Relaxed surfaces of HfGeTe4 (Cmc21)

Miller indices refer to the conventional cell with roughly a = 4.0 Å, b = 16.0 Å, c = 11.0 Å. A slab's termination, or an adsorbate's site, needn't be the most stable one. Unless it was free, the lattice is the bulk crystal's, which may come from another functional.

A (010) slab (4 Ge, 4 Hf and 16 Te atoms), relaxed in r2SCAN+rVV10:
24
Lattice="3.9954 0 0 0 11.0205 0 0 0 30.4925" pbc="T T F"
Te 0 0.355 7.515
Te 0 8.95 8.773
Te 1.998 3.003 9.095
Hf 1.998 11.001 9.647
Ge 0 3.412 10.841
Te 1.998 6.34 10.768
Ge 1.998 8.917 11.548
Te 0 0.835 11.641
Hf 0 5.5 12.763
Te 0 8.509 13.289
Te 1.998 3.439 13.591
Te 1.998 5.833 14.924
Te 1.998 0.323 15.569
Te 1.998 8.95 16.902
Te 0 2.998 17.203
Hf 0 11.01 17.729
Ge 1.998 3.407 18.944
Te 0 6.346 18.852
Te 1.998 0.829 19.725
Ge 0 8.922 19.651
Hf 1.998 5.491 20.845
Te 1.998 8.513 21.397
Te 0 3.439 21.719
Te 0 5.865 22.978

A (010) slab (6 Ge, 6 Hf and 24 Te atoms), relaxed in r2SCAN+rVV10 with the first 14 atoms held:
36
Lattice="3.9954 0 0 0 11.0205 0 0 0 38.503" pbc="T T F"
Te 1.998 5.849 14.982
Te 1.998 0.339 15.51
Te 1.998 8.93 16.875
Te 0 2.994 17.134
Hf 0 11.019 17.672
Te 0 6.326 18.812
Ge 1.998 3.439 18.901
Ge 0 8.949 19.602
Te 1.998 0.816 19.691
Hf 1.998 5.509 20.831
Te 1.998 8.505 21.369
Te 0 3.42 21.628
Te 0 5.849 22.992
Te 0 0.339 23.521
Te 0 0.377 7.547
Te 0 8.969 8.803
Te 1.998 3.023 9.136
Hf 1.998 11.019 9.679
Te 1.998 6.355 10.807
Ge 0 3.435 10.882
Ge 1.998 8.935 11.578
Te 0 0.853 11.671
Hf 0 5.526 12.806
Te 0 8.527 13.317
Te 1.998 3.466 13.622
Te 0 8.976 24.881
Te 1.998 3.017 25.186
Hf 1.998 0.016 25.697
Te 1.998 6.363 26.831
Ge 0 3.425 26.925
Ge 1.998 8.945 27.621
Te 0 0.844 27.696
Hf 0 5.509 28.824
Te 0 8.533 29.367
Te 1.998 3.459 29.7
Te 1.998 5.887 30.956

A (010) slab (2 Ge, 2 Hf and 8 Te atoms), relaxed in RPBE:
12
Lattice="3.9954 0 0 0 11.0205 0 0 0 22.4861" pbc="T T F"
Te 0 0.338 7.418
Te 0 8.924 8.729
Te 1.998 3.037 9.063
Hf 1.998 11.006 9.603
Ge 0 3.427 10.87
Te 1.998 6.315 10.854
Te 0 0.805 11.632
Ge 1.998 8.937 11.616
Hf 0 5.496 12.883
Te 0 8.547 13.423
Te 1.998 3.414 13.757
Te 1.998 5.848 15.068

A (010) slab with O added as an adsorbate (4 Ge, 4 Hf, 1 O and 16 Te atoms), relaxed in RPBE with the first 14 atoms held:
25
Lattice="7.9908 0 0 0 11.0205 0 0 0 22.4861" pbc="T T F"
Te 0 0.338 6.168
Te 3.995 0.338 6.168
Te 0 8.924 7.479
Te 3.995 8.924 7.479
Te 1.998 3.037 7.813
Te 5.993 3.037 7.813
Hf 1.998 11.006 8.353
Hf 5.993 11.006 8.353
Ge 0 3.427 9.62
Ge 3.995 3.427 9.62
Te 1.998 6.315 9.604
Te 5.993 6.315 9.604
Ge 1.998 8.937 10.366
Ge 5.993 8.937 10.366
Te 0.003 0.821 10.371
Te 3.995 0.809 10.393
Hf 4.001 5.559 11.637
Hf 0.011 5.551 11.69
Te 3.999 8.588 12.172
Te 0.001 8.688 12.234
O 0.307 3.798 12.397
Te 2.415 3.363 12.952
Te 5.375 3.307 13.133
Te 5.996 5.922 13.842
Te 2.135 5.992 13.85

A (010) slab with O added as an adsorbate (4 Ge, 4 Hf, 1 O and 16 Te atoms), relaxed in RPBE with the first 14 atoms held:
25
Lattice="7.9908 0 0 0 11.0205 0 0 0 22.4861" pbc="T T F"
Te 0 0.338 6.168
Te 3.995 0.338 6.168
Te 0 8.924 7.479
Te 3.995 8.924 7.479
Te 1.998 3.037 7.813
Te 5.993 3.037 7.813
Hf 1.998 11.006 8.353
Hf 5.993 11.006 8.353
Ge 0 3.427 9.62
Ge 3.995 3.427 9.62
Te 1.998 6.315 9.604
Te 5.993 6.315 9.604
Ge 1.998 8.937 10.366
Ge 5.993 8.937 10.366
O 2.307 0.687 10.188
Te 4.361 0.903 10.61
Te 7.549 0.919 10.613
Hf 0.005 5.527 11.644
Hf 3.994 5.528 11.643
Te 0.005 8.571 12.181
Te 3.991 8.582 12.18
Te 2 3.441 12.519
Te 6.01 3.479 12.561
Te 1.997 5.877 13.831
Te 5.986 5.956 13.826

A (010) slab with O added as an adsorbate (4 Ge, 4 Hf, 1 O and 16 Te atoms), relaxed in RPBE with the first 14 atoms held:
25
Lattice="7.9908 0 0 0 11.0205 0 0 0 22.4861" pbc="T T F"
Te 0 0.338 6.168
Te 3.995 0.338 6.168
Te 0 8.924 7.479
Te 3.995 8.924 7.479
Te 1.998 3.037 7.813
Te 5.993 3.037 7.813
Hf 1.998 11.006 8.353
Hf 5.993 11.006 8.353
Ge 0 3.427 9.62
Ge 3.995 3.427 9.62
Te 1.998 6.315 9.604
Te 5.993 6.315 9.604
Ge 1.998 8.937 10.366
Ge 5.993 8.937 10.366
Te 3.986 0.803 10.387
Te 7.981 0.82 10.375
Hf 7.948 5.433 11.647
Hf 3.987 5.465 11.631
O 1.197 9.249 12.014
Te 4.039 8.499 12.128
Te 5.986 3.309 12.43
Te 2.002 3.398 12.528
Te 7.509 8.309 12.503
Te 1.953 5.85 13.808
Te 5.912 5.649 13.894

A (010) slab (4 Ge, 4 Hf and 16 Te atoms), relaxed in RPBE with the first 14 atoms held:
24
Lattice="7.9908 0 0 0 11.0205 0 0 0 22.4861" pbc="T T F"
Te 0 0.338 6.168
Te 3.995 0.338 6.168
Te 0 8.924 7.479
Te 3.995 8.924 7.479
Te 1.998 3.037 7.813
Te 5.993 3.037 7.813
Hf 1.998 11.006 8.353
Hf 5.993 11.006 8.353
Ge 0 3.427 9.62
Ge 3.995 3.427 9.62
Te 1.998 6.315 9.604
Te 5.993 6.315 9.604
Ge 1.998 8.937 10.366
Ge 5.993 8.937 10.366
Te 0.001 0.805 10.381
Te 3.997 0.805 10.382
Hf 3.994 5.497 11.633
Hf 7.989 5.497 11.633
Te 0 8.549 12.172
Te 3.996 8.548 12.173
Te 1.99 3.416 12.51
Te 5.987 3.415 12.506
Te 5.999 5.847 13.819
Te 2.003 5.851 13.818

A (010) slab with CO added as an adsorbate (1 C, 4 Ge, 4 Hf, 1 O and 16 Te atoms), relaxed in RPBE with the first 14 atoms held:
26
Lattice="7.9908 0 0 0 11.0205 0 0 0 22.4861" pbc="T T F"
Te 0 0.338 6.168
Te 3.995 0.338 6.168
Te 0 8.924 7.479
Te 3.995 8.924 7.479
Te 1.998 3.037 7.813
Te 5.993 3.037 7.813
Hf 1.998 11.006 8.353
Hf 5.993 11.006 8.353
Ge 0 3.427 9.62
Ge 3.995 3.427 9.62
Te 1.998 6.315 9.604
Te 5.993 6.315 9.604
Ge 1.998 8.937 10.366
Ge 5.993 8.937 10.366
Te 0 0.805 10.381
Te 3.995 0.805 10.381
Hf 0 5.496 11.633
Hf 3.995 5.496 11.633
Te 0 8.547 12.173
Te 3.996 8.547 12.173
Te 1.997 3.415 12.507
Te 5.993 3.415 12.508
Te 1.998 5.848 13.82
Te 5.993 5.849 13.819
O 2.195 10.288 16.087
C 2.416 0.373 16.258
